Relaxed crystal structures

NaFeZr2F11 (C2/m), relaxed in r2SCAN:
{"group": "C2/m", "cell": {"a": 9.136, "b": 6.748, "c": 7.821, "beta": 116.52}, "sites": [["Na", "2a", 0, 0, 0], ["Fe", "2c", 0, 0, 0.5], ["Zr", "4i", 0.494, 0, 0.7649], ["F", "2d", 0, 0.5, 0.5], ["F", "4g", 0, 0.3291, 0], ["F", "4i", 0.244, 0, 0.652], ["F", "4i", 0.2674, 0, 0.107], ["F", "8j", 0.0204, 0.2071, 0.3104]]}

NaAgZr2F11 (P-1), relaxed in r2SCAN:
{"group": "P-1", "cell": {"a": 5.73, "b": 5.865, "c": 7.896, "alpha": 112.28, "beta": 108.2, "gamma": 73.75}, "sites": [["Na", "1a", 0, 0, 0], ["Ag", "1b", 0, 0, 0.5], ["Zr", "2i", 0.4943, 0.5074, 0.7705], ["F", "1h", 0.5, 0.5, 0.5], ["F", "2i", 0.6616, 0.3294, -0.0142], ["F", "2i", 0.2636, 0.2549, 0.6535], ["F", "2i", 0.261, 0.2697, 0.1106], ["F", "2i", 0.7967, 0.2234, 0.2786], ["F", "2i", 0.2221, 0.7968, 0.3128]]}

Cs2AgZrF8 (P4/m), relaxed in r2SCAN:
{"group": "P4/m", "cell": {"a": 5.861, "c": 6.713}, "sites": [["Ag", "1a", 0, 0, 0], ["Zr", "1c", 0.5, 0.5, 0], ["Cs", "2f", 0, 0.5, 0.5], ["F", "2g", 0, 0, 0.3012], ["F", "2h", 0.5, 0.5, 0.2999], ["F", "4j", 0.3495, 0.1918, 0]]}

KAg2ZrF8 (P-1), relaxed in r2SCAN:
{"group": "P-1", "cell": {"a": 5.764, "b": 5.654, "c": 5.815, "alpha": 85.89, "beta": 96.24, "gamma": 90.03}, "sites": [["Ag", "1a", 0, 0, 0], ["Zr", "1e", 0.5, 0.5, 0], ["Ag", "1f", 0.5, 0, 0.5], ["K", "1g", 0, 0.5, 0.5], ["F", "2i", 0.1769, -0.1056, 0.325], ["F", "2i", 0.3599, 0.3743, 0.2857], ["F", "2i", 0.2102, 0.693, -0.1204], ["F", "2i", 0.6541, 0.7665, 0.1727]]}

CsAg2ZrF8 (P-1), relaxed in r2SCAN:
{"group": "P-1", "cell": {"a": 5.974, "b": 5.626, "c": 6.097, "alpha": 88.52, "beta": 97.12, "gamma": 88.74}, "sites": [["Ag", "1a", 0, 0, 0], ["Zr", "1e", 0.5, 0.5, 0], ["Ag", "1f", 0.5, 0, 0.5], ["Cs", "1g", 0, 0.5, 0.5], ["F", "2i", 0.1662, -0.016, 0.3273], ["F", "2i", 0.4745, 0.366, 0.3046], ["F", "2i", 0.187, 0.6483, -0.0235], ["F", "2i", 0.6435, 0.7877, 0.1448]]}

Ag2CuZrF8 (P-1), relaxed in r2SCAN:
{"group": "P-1", "cell": {"a": 5.278, "b": 5.632, "c": 5.792, "alpha": 80.42, "beta": 93.47, "gamma": 92.49}, "sites": [["Cu", "1a", 0, 0, 0], ["Zr", "1e", 0.5, 0.5, 0], ["Ag", "1f", 0.5, 0, 0.5], ["Ag", "1g", 0, 0.5, 0.5], ["F", "2i", 0.1503, -0.1138, 0.2925], ["F", "2i", 0.3579, 0.4033, 0.3159], ["F", "2i", 0.196, 0.6964, -0.1281], ["F", "2i", 0.6857, 0.7923, 0.1029]]}

AgZrF6 (I4/mmm), relaxed in r2SCAN:
{"group": "I4/mmm", "cell": {"a": 5.851, "c": 8.81}, "sites": [["Ag", "2a", 0, 0, 0], ["Zr", "2b", 0, 0, 0.5], ["F", "4e", 0, 0, 0.2755], ["F", "8h", 0.2547, 0.2547, 0]]}

Rb2NaZrF6 (I4/mmm), relaxed in r2SCAN:
{"group": "I4/mmm", "cell": {"a": 6.235, "c": 8.577}, "sites": [["Zr", "2a", 0, 0, 0], ["Na", "2b", 0, 0, 0.5], ["Rb", "4d", 0, 0.5, 0.25], ["F", "4e", 0, 0, 0.239], ["F", "8h", 0.2443, 0.2443, 0]]}

LiMgZrF6 (P312), relaxed in r2SCAN:
{"group": "P312", "cell": {"a": 5.157, "c": 4.482}, "sites": [["Zr", "1a", 0, 0, 0], ["Li", "1d", "1/3", "2/3", 0.5], ["Mg", "1f", "2/3", "1/3", 0.5], ["F", "6l", 0.3534, 0.0069, 0.2566]]}

NaCa2ZrF8 (P4/mmm), relaxed in r2SCAN:
{"group": "P4/mmm", "cell": {"a": 5.41, "c": 5.271}, "sites": [["Na", "1a", 0, 0, 0], ["Ca", "2e", 0, 0.5, 0.5], ["Zr", "1c", 0.5, 0.5, 0], ["F", "8r", 0.2594, 0.2594, 0.2419]]}
